Relaxed structures: Fd-3m MgRh2O4(110) on Ia-3 Mg3P2(110)

2 cells of MgRh2O4(110) on 1 of Mg3P2(110), with [1-1-2] along [1-1-1]; the film is strained by −0.7% and −0.7% in the plane and +0.9% along its normal. The learned potential PET-MAD placed the film on the substrate, for up to three pairs of terminations. DFT then relaxed up to 6 Å on each side of the interface, with the rest of the substrate held and the rest of the film rigid, and the same atoms of each slab alone.

The interface (92 Mg, 128 O, 40 P and 64 Rh atoms), relaxed in r2SCAN+rVV10:
324
Lattice="10.365 0 0 -3.455 9.7722 0 0 0 57.6" pbc="T T F"
P 4.991 0.206 6.605
Mg 4.308 2.537 6.746
P 1.788 2.481 6.832
Mg 0.942 4.81 6.758
P 5.168 7.393 6.761
P -1.514 4.699 6.984
Mg 7.427 6.688 7.019
Mg 2.829 7.98 7.045
Mg 2.648 0.105 7.338
Mg -0.648 2.337 7.291
P 1.909 6.114 8.658
Mg 5.895 8.783 8.726
Mg 5.914 1.007 8.793
Mg 4.548 5.986 8.761
P -1.925 8.296 8.891
P 5.062 3.515 8.966
Mg 7.559 3.778 9.026
Mg 2.455 3.569 9.101
Mg -0.598 6.092 9.066
P 8.465 1.343 9.162
Mg 2.422 7.316 10.843
Mg -0.837 9.653 10.789
P 5.008 7.455 10.873
Mg -0.607 2.58 11.029
P 5.178 0.009 11.069
P -1.721 4.902 11.065
Mg 7.49 7.204 11.117
P 1.894 2.333 11.24
Mg 7.739 0.096 11.328
Mg 4.51 2.474 11.274
Mg 7.515 3.682 13.03
Mg 4.51 6.284 13.031
P -1.564 8.435 12.968
Mg -0.605 5.996 13.084
P 8.801 1.452 13.168
P 1.891 6.338 13.168
Mg 0.966 0.983 13.307
Mg 2.4 3.871 13.252
Mg 0.966 8.79 13.305
P 5.019 3.78 13.368
Mg 7.876 -0.001 15.008
P 8.474 5.002 15.084
Mg -2.626 7.52 15.063
Mg 4.284 2.156 15.229
P 1.727 2.443 15.284
Mg -0.829 2.73 15.339
P 5.182 7.329 15.284
Mg 2.626 7.139 15.505
P 1.891 9.657 15.484
Mg 5.944 4.887 15.56
P 8.801 1.106 17.2
Mg 1.055 1.015 17.316
Mg 2.489 3.903 17.261
Mg -0.966 5.869 17.263
P 5.019 3.434 17.4
P -1.891 8.32 17.4
Mg 6.305 1.204 17.538
Mg 5.855 8.374 17.537
Mg 0.605 8.662 17.484
P 1.564 6.223 17.599
Mg 6.081 4.79 19.24
Mg 9.31 2.413 19.294
P 1.564 2.558 19.316
P 5.182 0 19.515
P -1.728 4.886 19.515
Mg 2.85 7.458 19.461
Mg 4.06 2.314 19.57
P 5.346 7.214 19.715
Mg -2.4 7.36 19.737
Mg 0.829 4.982 19.791
P 5.409 3.59 21.386
Mg 1.09 1.314 21.504
Mg 6.336 1.095 21.579
P 8.81 1.443 21.569
Mg 0.565 8.628 21.598
Mg 5.91 8.793 21.619
Mg 4.354 5.885 21.746
P 1.837 6.369 21.666
Mg 7.949 3.873 21.801
P -1.899 8.589 21.84
Mg 4.062 2.606 23.153
Mg 7.598 6.829 23.518
Mg 0.886 5.033 23.589
P 5.081 7.496 23.629
P 5.081 0.227 23.689
P 1.66 2.607 23.658
Mg 2.559 7.697 23.803
Mg 9.528 2.215 23.873
P -1.555 4.677 24.117
Mg 2.807 0.62 24.844
P -1.909 8.389 25.192
P 5.092 3.42 25.273
Mg 4.785 5.847 25.399
Mg 5.913 8.735 25.722
P 1.882 6.192 25.845
P 8.468 1.319 25.928
Mg 5.969 1.231 26.06
Mg 2.235 3.316 26.064
Mg 7.307 4.168 26.103
Mg -0.389 7.086 26.645
O 2.744 1.316 26.697
O 6.298 5.941 26.715
O 4.207 3.788 26.75
O -2.695 8.672 26.757
Rh -0.273 2.627 26.875
Rh 3.507 7.525 26.886
O 5.361 1.28 28.043
Rh 1.817 0.047 28.058
Rh 3.617 2.399 28.134
O 1.824 3.502 28.092
O 6.928 3.693 28.106
Rh 5.296 4.886 28.148
O -1.51 6.219 28.1
Rh 7.057 7.264 28.075
O 5.284 8.341 28.058
O -0.057 8.488 28.079
Mg 8.769 0.508 28.293
O 0.22 1.292 28.275
Mg 1.902 5.424 28.295
O 3.714 6.157 28.321
Mg 1.747 9.117 28.361
Mg 8.741 4.304 28.48
O 2.712 1.203 29.502
O 6.18 6.087 29.524
O -2.412 8.515 29.469
Rh 6.228 2.431 29.594
O 4.536 3.588 29.556
Rh -0.723 7.345 29.634
Rh 1.055 2.426 29.683
Rh 4.524 7.319 29.701
O 7.893 1.269 29.84
O 0.956 6.179 29.826
O -0.568 3.614 29.904
O 2.862 8.508 29.853
Rh 7.101 0.014 31.221
Mg 3.623 0.638 31.194
O 5.502 1.3 31.174
O 0.212 1.372 31.223
Rh 8.825 2.443 31.226
O 7.063 3.511 31.156
O 1.803 3.615 31.21
Mg 3.665 4.272 31.203
Rh 0.196 4.901 31.232
Mg 7.074 5.501 31.211
O -1.42 6.174 31.204
O 3.656 6.264 31.227
Rh 1.906 7.344 31.219
O 0.151 8.423 31.182
O 5.258 8.512 31.218
Mg -3.234 9.153 31.178
O 7.903 1.276 32.607
O -0.617 3.64 32.61
O 0.993 6.162 32.607
O 2.838 8.527 32.61
Rh 1.048 2.457 32.73
Rh 6.234 2.456 32.728
Rh -0.676 7.342 32.728
Rh 4.503 7.343 32.73
O 2.719 1.276 32.85
O 4.566 3.638 32.847
O 6.174 6.162 32.85
O -2.344 8.524 32.847
Rh 1.912 0.014 34.249
Mg 8.816 0.628 34.249
O 0.314 1.297 34.25
O 5.379 1.377 34.249
Rh 3.644 2.458 34.249
O 1.906 3.535 34.25
O 6.965 3.616 34.249
Mg 8.829 4.285 34.249
Rh 5.367 4.9 34.249
Mg 1.906 5.515 34.249
O 3.769 6.184 34.25
O -1.531 6.263 34.249
Rh 7.099 7.344 34.249
O 5.361 8.421 34.25
O 0.055 8.503 34.249
Mg 1.919 9.171 34.249
O 2.721 1.276 35.648
O 6.176 6.162 35.648
O 4.565 3.64 35.651
O -2.345 8.527 35.651
Rh 1.052 2.456 35.769
Rh 6.231 2.457 35.772
Rh -0.679 7.343 35.772
Rh 4.507 7.342 35.769
O 7.901 1.276 35.891
O -0.616 3.638 35.888
O 0.991 6.162 35.891
O 2.839 8.524 35.888
Rh 7.095 0.014 37.29
Mg 3.634 0.628 37.29
O 5.496 1.297 37.291
O 0.197 1.377 37.29
Rh 8.826 2.458 37.29
O 7.089 3.535 37.291
O 1.783 3.616 37.29
Mg 3.647 4.285 37.291
Rh 0.185 4.9 37.29
Mg 7.089 5.515 37.29
O -1.414 6.184 37.291
O 3.652 6.263 37.29
Rh 1.916 7.344 37.29
O 0.179 8.421 37.291
O 5.238 8.503 37.29
Mg 7.102 9.171 37.291
O 7.903 1.276 38.69
O -0.617 3.64 38.692
O 0.993 6.162 38.69
O 2.838 8.527 38.692
Rh 1.048 2.457 38.813
Rh 6.234 2.456 38.81
Rh -0.676 7.342 38.81
Rh 4.503 7.343 38.813
O 2.719 1.276 38.932
O 4.566 3.638 38.929
O 6.174 6.162 38.932
O -2.344 8.524 38.929
Rh 1.912 0.014 40.331
Mg 8.816 0.628 40.331
O 0.314 1.297 40.333
O 5.379 1.377 40.331
Rh 3.644 2.458 40.332
O 1.906 3.535 40.332
O 6.965 3.616 40.331
Mg 8.829 4.285 40.332
Rh 5.367 4.9 40.331
Mg 1.906 5.515 40.331
O 3.769 6.184 40.333
O -1.531 6.263 40.331
Rh 7.099 7.344 40.332
O 5.361 8.421 40.332
O 0.055 8.503 40.331
Mg 1.919 9.171 40.332
O 2.721 1.276 41.731
O 4.565 3.64 41.734
O 6.176 6.162 41.731
O -2.345 8.527 41.734
Rh 1.052 2.456 41.852
Rh 6.231 2.457 41.854
Rh -0.679 7.343 41.854
Rh 4.507 7.342 41.852
O 7.901 1.276 41.974
O -0.616 3.638 41.971
O 0.991 6.162 41.974
O 2.839 8.524 41.971
Rh 7.095 0.014 43.373
Mg 3.634 0.628 43.373
O 5.496 1.297 43.374
O 0.197 1.377 43.373
Rh 8.826 2.458 43.373
O 7.089 3.535 43.374
O 1.783 3.616 43.373
Mg 3.647 4.285 43.373
Rh 0.185 4.9 43.373
Mg 7.089 5.515 43.373
O -1.414 6.184 43.374
O 3.652 6.263 43.373
Rh 1.916 7.344 43.373
O 0.179 8.421 43.374
O 5.238 8.503 43.373
Mg 7.102 9.171 43.373
O 7.903 1.276 44.772
O -0.617 3.64 44.775
O 0.993 6.162 44.772
O 2.838 8.527 44.775
Rh 1.048 2.457 44.896
Rh 6.234 2.456 44.893
Rh -0.676 7.342 44.893
Rh 4.503 7.343 44.896
O 2.719 1.276 45.015
O 4.566 3.638 45.012
O 6.174 6.162 45.015
O -2.344 8.524 45.012
Rh 1.919 0.011 46.403
Mg 8.776 0.658 46.396
O 0.301 1.266 46.413
O 5.401 1.37 46.436
Rh 3.647 2.455 46.402
O 1.925 3.559 46.409
O 6.981 3.605 46.434
Mg -1.502 4.262 46.414
Rh 5.374 4.897 46.403
Mg 1.866 5.544 46.396
O 3.756 6.152 46.413
O -1.51 6.256 46.436
Rh 7.102 7.341 46.402
O 5.38 8.445 46.409
O 0.071 8.491 46.434
Mg 1.953 9.148 46.414
O 2.708 1.286 47.805
O 4.584 3.624 47.798
O 6.163 6.172 47.805
O -2.326 8.51 47.798
Rh 1.027 2.474 47.947
Rh 4.482 7.361 47.947
Rh 6.247 2.449 47.962
Rh -0.663 7.335 47.962
O 7.926 1.263 48.077
O -0.634 3.649 48.076
O 1.016 6.149 48.077
O 2.821 8.535 48.076
Mg 3.317 4.52 48.943
Mg 6.772 9.406 48.943
Mg 3.751 0.549 49.244
Mg 7.206 5.435 49.244
O 0.147 1.423 49.383
O 1.723 3.653 49.386
O 3.602 6.309 49.383
O 5.178 8.539 49.386
O 5.464 1.365 49.514
Rh 8.842 2.483 49.541
O 7.012 3.547 49.513
Rh 0.169 4.876 49.541
O -1.446 6.251 49.514
Rh 1.932 7.369 49.541
O 0.102 8.433 49.513
Rh 3.624 9.762 49.541
O -0.826 3.785 50.75
O 2.629 8.671 50.75
O 7.843 1.318 50.855
O 0.933 6.204 50.855
Rh 6.271 2.429 51.041
Rh -0.639 7.315 51.041

The strained slab of Fd-3m MgRh2O4(110) alone (32 Mg, 128 O and 64 Rh atoms), relaxed in r2SCAN+rVV10:
224
Lattice="10.365 0 0 -3.455 9.7722 0 0 0 38.4" pbc="T T F"
Rh 1.19 2.373 6.871
Rh 4.645 7.26 6.871
O 2.728 1.286 7.163
O 6.183 6.172 7.163
O 4.341 3.81 7.279
O -2.569 8.696 7.279
Rh 1.922 0 8.469
O 0.311 1.358 8.531
Rh 3.672 2.475 8.469
O 1.855 3.541 8.531
Rh 5.378 4.886 8.469
O 3.766 6.244 8.53
Rh 7.127 7.361 8.469
O 5.31 8.427 8.531
O 5.338 1.426 8.629
O 6.922 3.667 8.63
O -1.573 6.312 8.63
O 0.012 8.553 8.63
Mg 8.983 0.528 8.796
Mg 2.073 5.414 8.796
Mg 8.563 4.49 9.015
Mg 1.652 9.377 9.018
O 2.757 1.266 9.938
O 4.55 3.663 9.924
O 6.211 6.152 9.938
O -2.36 8.549 9.924
Rh 6.224 2.48 10.044
Rh -0.687 7.366 10.044
Rh 1.084 2.448 10.052
Rh 4.539 7.335 10.052
O 7.897 1.297 10.206
O -0.577 3.623 10.218
O 0.987 6.183 10.206
O 2.877 8.51 10.218
Rh 7.117 0.016 11.608
Mg 3.617 0.658 11.611
O 5.507 1.28 11.598
O 0.225 1.374 11.594
Rh 8.844 2.459 11.609
O 1.811 3.615 11.594
O 7.114 3.554 11.6
Mg 3.686 4.273 11.594
Rh 0.207 4.902 11.608
Mg 7.072 5.544 11.61
O -1.403 6.167 11.599
O 3.68 6.26 11.594
Rh 1.934 7.345 11.609
O 0.204 8.44 11.6
O 5.266 8.501 11.594
Mg -3.224 9.159 11.594
O 7.918 1.28 12.997
O -0.602 3.645 13
O 1.008 6.166 12.997
O 2.853 8.531 13
Rh 1.064 2.461 13.12
Rh 6.25 2.46 13.117
Rh -0.66 7.346 13.117
Rh 4.519 7.347 13.12
O 2.734 1.28 13.24
O 4.582 3.642 13.237
O 6.189 6.167 13.24
O -2.328 8.529 13.237
Rh 1.927 0.018 14.639
Mg 8.831 0.633 14.639
O 0.329 1.301 14.64
O 5.395 1.381 14.639
Rh 3.659 2.462 14.639
O 1.921 3.539 14.639
O 6.981 3.621 14.639
Mg 8.845 4.289 14.639
Rh 5.382 4.904 14.639
Mg 1.921 5.519 14.639
O 3.784 6.188 14.64
O -1.515 6.267 14.639
Rh 7.114 7.348 14.639
O 5.376 8.425 14.639
O 0.071 8.507 14.639
Mg 1.935 9.175 14.639
O 2.736 1.28 16.038
O 4.58 3.645 16.041
O 6.191 6.166 16.038
O -2.329 8.531 16.041
Rh 1.067 2.46 16.159
Rh 6.246 2.461 16.162
Rh -0.664 7.347 16.162
Rh 4.522 7.346 16.159
O 7.916 1.28 16.281
O -0.601 3.642 16.278
O 1.006 6.167 16.281
O 2.854 8.529 16.278
Rh 7.11 0.018 17.68
Mg 3.649 0.633 17.68
O 5.512 1.301 17.681
O 0.212 1.381 17.68
Rh 8.842 2.462 17.68
O 7.104 3.539 17.681
O 1.798 3.621 17.68
Mg 3.662 4.289 17.68
Rh 0.2 4.904 17.68
Mg 7.104 5.519 17.68
O -1.398 6.188 17.681
O 3.667 6.267 17.68
Rh 1.932 7.348 17.68
O 0.194 8.425 17.681
O 5.253 8.507 17.68
Mg 7.117 9.175 17.68
O 7.918 1.28 19.08
O -0.602 3.645 19.082
O 1.008 6.166 19.08
O 2.853 8.531 19.082
Rh 1.064 2.461 19.203
Rh 6.25 2.46 19.2
Rh -0.66 7.346 19.2
Rh 4.519 7.347 19.203
O 2.734 1.28 19.322
O 4.582 3.642 19.319
O 6.189 6.167 19.322
O -2.328 8.529 19.319
Rh 1.927 0.018 20.721
Mg 8.831 0.633 20.721
O 0.329 1.301 20.722
O 5.395 1.381 20.721
Rh 3.659 2.462 20.722
O 1.921 3.539 20.722
O 6.981 3.621 20.721
Mg 8.845 4.289 20.722
Rh 5.382 4.904 20.721
Mg 1.921 5.519 20.721
O 3.784 6.188 20.722
O -1.515 6.267 20.721
Rh 7.114 7.348 20.722
O 5.376 8.425 20.722
O 0.071 8.507 20.721
Mg 1.935 9.175 20.722
O 2.736 1.28 22.121
O 4.58 3.645 22.123
O 6.191 6.166 22.121
O -2.329 8.531 22.123
Rh 1.067 2.46 22.241
Rh 6.246 2.461 22.244
Rh -0.664 7.347 22.244
Rh 4.522 7.346 22.241
O 7.916 1.28 22.364
O -0.601 3.642 22.36
O 1.006 6.167 22.364
O 2.854 8.529 22.36
Rh 7.11 0.018 23.763
Mg 3.649 0.633 23.762
O 5.512 1.301 23.764
O 0.212 1.381 23.762
Rh 8.842 2.462 23.763
O 7.104 3.539 23.763
O 1.798 3.621 23.762
Mg 3.662 4.289 23.763
Rh 0.2 4.904 23.763
Mg 7.104 5.519 23.762
O -1.398 6.188 23.764
O 3.667 6.267 23.762
Rh 1.932 7.348 23.763
O 0.194 8.425 23.763
O 5.253 8.507 23.762
Mg 7.117 9.175 23.763
O 7.918 1.28 25.162
O -0.602 3.645 25.165
O 1.008 6.166 25.162
O 2.853 8.531 25.165
Rh 1.064 2.461 25.285
Rh 6.25 2.46 25.283
Rh -0.66 7.346 25.283
Rh 4.519 7.347 25.285
O 2.734 1.28 25.405
O 4.582 3.642 25.402
O 6.189 6.167 25.405
O -2.328 8.529 25.402
Rh 1.934 0.015 26.793
Mg 8.791 0.662 26.786
O 0.317 1.27 26.803
O 5.416 1.374 26.826
Rh 3.662 2.459 26.792
O 1.941 3.563 26.799
O 6.996 3.609 26.824
Mg -1.486 4.266 26.804
Rh 5.389 4.901 26.793
Mg 1.881 5.548 26.786
O 3.772 6.156 26.803
O -1.494 6.26 26.826
Rh 7.117 7.345 26.792
O 5.396 8.449 26.799
O 0.086 8.495 26.824
Mg 1.969 9.152 26.804
O 2.724 1.29 28.195
O 4.599 3.628 28.188
O 6.179 6.176 28.195
O -2.311 8.514 28.188
Rh 1.042 2.479 28.337
Rh 4.497 7.365 28.337
Rh 6.262 2.453 28.352
Rh -0.648 7.339 28.352
O 7.941 1.268 28.467
O -0.619 3.653 28.466
O 1.031 6.154 28.467
O 2.836 8.539 28.466
Mg 3.332 4.524 29.333
Mg 6.787 9.411 29.333
Mg 3.767 0.553 29.633
Mg 7.222 5.439 29.633
O 0.162 1.427 29.772
O 1.738 3.657 29.775
O 3.617 6.313 29.772
O 5.193 8.543 29.775
O 5.479 1.369 29.904
Rh 8.858 2.487 29.931
O 7.028 3.551 29.903
Rh 0.184 4.88 29.931
O -1.431 6.255 29.904
Rh 1.948 7.373 29.931
O 0.118 8.437 29.903
Rh 3.639 9.766 29.931
O -0.811 3.789 31.14
O 2.644 8.675 31.14
O 7.859 1.322 31.245
O 0.949 6.208 31.245
Rh 6.286 2.433 31.431
Rh -0.624 7.319 31.431
